Relaxed surfaces of Ta3P (I-42m)

Miller indices refer to the conventional cell with roughly a = 10.1 Å, c = 5.0 Å. A slab's termination, or an adsorbate's site, needn't be the most stable one. Unless it was free, the lattice is the bulk crystal's, which may come from another functional.

A (110) slab (8 P and 24 Ta atoms), relaxed in r2SCAN+rVV10 with the first 12 atoms held:
32
Lattice="4.975 0 0 2.4875 7.2059 0 0 0 27.9094" pbc="T T F"
Ta 1.182 0 11.69
P 2.488 2.094 12.446
P 4.975 5.111 12.446
Ta 4.975 2.578 12.93
Ta 2.488 4.628 12.93
Ta 3.674 0 13.254
Ta 1.186 0 14.656
Ta 2.488 2.578 14.979
Ta 4.975 4.628 14.979
P 4.975 2.094 15.463
P 2.488 5.111 15.463
Ta 3.669 0 16.22
Ta 3.818 0 7.623
Ta 5.038 2.591 7.933
Ta 2.55 4.615 7.933
P 2.519 2.083 8.08
P 5.006 5.123 8.08
Ta 1.226 0 8.933
Ta 3.799 1.341 10.338
Ta 6.287 5.865 10.338
Ta 1.303 2.87 10.352
Ta 3.79 4.335 10.352
Ta 1.312 1.341 17.572
Ta 3.79 2.87 17.557
Ta 6.278 4.335 17.557
Ta 3.799 5.865 17.572
Ta 3.713 0 18.976
P 5.006 2.083 19.83
P 2.519 5.123 19.83
Ta 2.55 2.591 19.977
Ta 5.038 4.615 19.977
Ta 1.33 0 20.286

A (101) slab (12 P and 36 Ta atoms), relaxed in r2SCAN+rVV10 with the first 19 atoms held:
48
Lattice="7.6231 0 0 0.8117 7.5798 0 0 0 28.1465" pbc="T T F"
Ta 6.387 1.648 11.755
P 4.02 0.744 11.921
P 1.168 3.918 11.921
Ta 3.681 6.067 12.086
Ta 3.563 3.201 12.556
Ta 6.385 4.466 12.679
P 0.356 0.32 13.22
Ta 6.385 7.01 13.509
Ta 1.544 5.479 13.887
Ta 2.751 0.524 14.156
Ta 0.814 2.679 14.156
Ta 5.575 2.251 14.425
Ta 4.349 5.18 14.803
P 3.208 2.883 15.092
Ta 6.879 4.91 15.633
Ta 0.002 0.002 15.756
Ta 4.763 0.189 16.226
P 7.168 2.459 16.391
P 3.208 6.865 16.391
P 2.818 5.445 7.549
P 5.93 2.448 7.71
Ta 5.855 7.519 7.743
Ta 5.08 4.729 8.197
Ta 8.066 5.815 8.305
P 1.798 2.095 8.882
Ta 7.24 0.824 9.154
Ta 3.232 7.218 9.289
Ta 4.296 1.941 9.631
Ta 7.273 3.61 9.819
Ta 2.536 4.284 9.826
Ta 5.972 6.589 10.335
P 4.921 4.245 10.672
Ta 0.906 6.356 11.159
Ta 1.628 1.449 11.339
Ta 2.037 4.64 16.608
Ta 1.956 1.75 17.015
Ta 4.748 2.995 17.181
P 7.365 6.278 17.62
Ta 4.844 5.607 17.925
Ta 6.62 1.063 18.483
Ta 7.563 3.893 18.462
Ta 2.071 6.708 18.724
Ta 3.762 0.785 19.057
Ta 2.766 3.802 19.228
P 1.263 1.721 19.48
Ta 5.323 3.521 19.966
Ta 6.647 6.143 20.026
Ta 4.027 5.966 20.592

A (001) slab (20 P and 60 Ta atoms), relaxed in r2SCAN+rVV10 with the first 24 atoms held:
80
Lattice="10.1906 0 0 0 10.1906 0 0 0 27.453" pbc="T T F"
Ta 9.245 0.946 12.421
Ta 7.147 3.043 12.425
Ta 3.043 7.147 12.425
Ta 0.946 9.245 12.421
Ta 2.052 2.052 12.54
Ta 4.149 4.149 12.545
Ta 6.041 6.041 12.545
Ta 8.139 8.139 12.54
P 2.962 0 13.727
P 7.229 0 13.727
Ta 5.095 1.449 13.727
P 0 2.962 13.727
Ta 1.449 5.095 13.727
Ta 8.742 5.095 13.727
P 0 7.229 13.727
Ta 5.095 8.742 13.727
Ta 8.139 2.052 14.913
Ta 6.041 4.149 14.908
Ta 4.149 6.041 14.908
Ta 2.052 8.139 14.913
Ta 0.946 0.946 15.032
Ta 3.043 3.043 15.028
Ta 7.147 7.147 15.028
Ta 9.245 9.245 15.032
Ta 6.86 3.33 7.5
Ta 3.33 6.86 7.5
Ta 4.155 4.155 7.772
Ta 6.036 6.036 7.772
P 3.062 0.367 8.806
P 0.367 3.062 8.806
P 9.823 7.128 8.806
P 7.128 9.823 8.806
Ta 5.363 1.509 8.901
Ta 8.681 4.828 8.901
Ta 1.509 5.363 8.901
Ta 4.828 8.681 8.901
Ta 8.323 1.867 9.638
Ta 1.867 8.323 9.638
Ta 2.953 2.953 9.949
Ta 7.238 7.238 9.949
Ta 6.065 4.126 10.029
Ta 4.126 6.065 10.029
Ta 0.938 0.938 10.085
Ta 9.253 9.253 10.085
Ta 6.552 0.079 11.257
P 4.994 2.147 11.306
Ta 10.112 3.638 11.257
P 2.147 4.994 11.306
P 8.044 5.196 11.306
Ta 0.079 6.552 11.257
P 5.196 8.044 11.306
Ta 3.638 10.112 11.257
P 5.196 2.147 16.147
P 8.044 4.994 16.147
P 2.147 5.196 16.147
P 4.994 8.044 16.147
Ta 3.638 0.079 16.196
Ta 0.079 3.638 16.196
Ta 10.112 6.552 16.196
Ta 6.552 10.112 16.196
Ta 9.253 0.938 17.368
Ta 4.126 4.126 17.424
Ta 6.065 6.065 17.424
Ta 0.938 9.253 17.368
Ta 7.238 2.953 17.504
Ta 2.953 7.238 17.504
Ta 1.867 1.867 17.815
Ta 8.323 8.323 17.815
P 7.128 0.367 18.647
Ta 4.828 1.509 18.552
P 9.823 3.062 18.647
Ta 1.509 4.828 18.552
Ta 8.681 5.363 18.552
P 0.367 7.128 18.647
Ta 5.363 8.681 18.552
P 3.062 9.823 18.647
Ta 6.036 4.155 19.681
Ta 4.155 6.036 19.681
Ta 3.33 3.33 19.953
Ta 6.86 6.86 19.953

A (310) slab (16 P and 48 Ta atoms), relaxed in r2SCAN+rVV10 with the first 22 atoms held:
64
Lattice="4.975 0 0 2.4875 16.1128 0 0 0 27.6892" pbc="T T F"
Ta 4.975 4.376 11.633
Ta 4.975 14.96 12.106
P 2.488 4.159 12.282
Ta 3.674 1.925 12.496
Ta 6.281 8.471 12.468
P 4.975 12.478 12.806
Ta 2.488 13.127 13.022
Ta 3.669 10.266 13.066
Ta 3.789 7.072 13.167
Ta 1.301 5.818 13.794
Ta 1.182 2.624 13.895
Ta 2.488 15.876 13.939
P 2.488 0.413 14.155
Ta 3.793 4.419 14.493
Ta 6.161 10.965 14.465
P 4.975 8.731 14.679
Ta 4.975 14.043 14.855
Ta 2.488 8.515 15.328
P 2.488 13.827 15.504
Ta 3.793 2.026 15.69
Ta 3.674 11.593 15.719
P 2.488 6.032 16.028
P 2.462 13.128 7.648
Ta 6.126 15.265 7.703
Ta 4.954 12.599 7.848
P 2.469 5.69 8.236
Ta 1.405 1.235 8.319
Ta 3.709 7.91 8.293
Ta 2.437 10.771 8.506
P 4.888 10.26 8.72
Ta 4.983 5.384 8.942
Ta 3.728 14.899 9.203
Ta 6.24 8.274 9.362
P 4.907 2.898 9.557
Ta 2.441 3.535 9.654
Ta 3.686 0.628 9.811
Ta 6.283 13.514 10.066
Ta 3.807 12.16 10.552
Ta 3.705 9.084 10.725
Ta 2.522 6.181 10.779
P 4.988 6.834 10.996
Ta 1.198 1.368 11.231
Ta 6.247 10.821 11.199
P 2.489 15.258 11.486
Ta 4.979 6.693 16.181
Ta 1.214 3.792 16.277
Ta 1.333 0.751 16.379
Ta 6.268 15.515 16.935
Ta 6.173 12.295 17.112
Ta 5.025 9.353 17.228
P 2.552 10.028 17.423
Ta 3.732 4.586 17.643
Ta 3.755 14.174 17.787
Ta 2.33 7.528 18.104
P 2.412 2.531 18.198
Ta 4.92 2.039 18.489
P 4.778 6.931 18.743
Ta 1.195 4.799 18.799
Ta 3.818 11.737 18.803
Ta 2.392 0.244 19.184
Ta 6.065 13.567 19.396
P 7.336 15.78 19.405
Ta 6.285 10.544 19.534
Ta 3.832 9.179 19.707
